Monoclinic Y6Ge2Te3Se from first principles

Y6Ge2Te3Se was derived from Y3GeTe2 (Immm; itself a constructed crystal) by replacing 25% of the Te by Se in an ordered pattern.

Method
Structure relaxed by r2SCAN in a DFT program. Relaxed separately: PBEsol and the machine-learned potential SevenNet-l3i5.

Computing times, on virtual CPUs of a shared Intel Xeon server
Method | k-points | One run
r2SCAN | 5×4×5 | 3.8 min on 1 CPU
PBEsol | 5×4×5 | 3.7 min on 2 CPUs
HSE06 | 5×4×5 | 2.9 min on 8 CPUs
SevenNet-l3i5 | n/a | under 1 s on 1 CPU
One run is the wall time to compute the 12-atom cell from scratch, at fixed geometry with those k-points, plus any analysis of its bands, orbitals and charges, which differs between methods.

The density of states is a broadened average over interpolated bands, and can be 20% or more from the value at the Fermi level itself.

Structure
data_Y6Ge2Te3Se
_symmetry_space_group_name_H-M 'C2'
_symmetry_Int_Tables_number 5
_cell_length_a 7.343
_cell_length_b 12.915
_cell_length_c 7.335
_cell_angle_alpha 90
_cell_angle_beta 109.41
_cell_angle_gamma 90
loop_
_atom_site_label
_atom_site_fract_x
_atom_site_fract_y
_atom_site_fract_z
Ge1 0 0.2509 0.5
Ge2 0 0.7474 0
Y1 0.2567 0.2546 0.2556
Y2 0.2438 0.0996 0.744
Y3 0.2403 0.897 0.2545
Se1 0 0.9201 0.5
Te1 0 0.423 0
Te2 0 0.5762 0.5
Te3 0 0.0802 0

Properties
Property | Method and value
Formation energy (eV/atom) | r2SCAN gives −1.586, PBEsol gives −1.408, SevenNet-l3i5 gives −1.373
Volume per atom (Å³) | r2SCAN gives 27.34, PBEsol gives 26.20, SevenNet-l3i5 gives 27.54
Bulk modulus (GPa) | SevenNet-l3i5 gives 57
Density of states within 0.4 eV of E_F (states/eV per atom) | r2SCAN gives 0.32, PBEsol gives 0.33

It has no band gap in r2SCAN, and the states at the Fermi level are mainly Y d. It has none in HSE06 either.

Stability
At 0 K, r2SCAN finds no imaginary vibration at the zone centre. Its r2SCAN energy of mixing from Y3GeTe2 and Y3GeSe2 in the Immm structure is +11 meV/atom.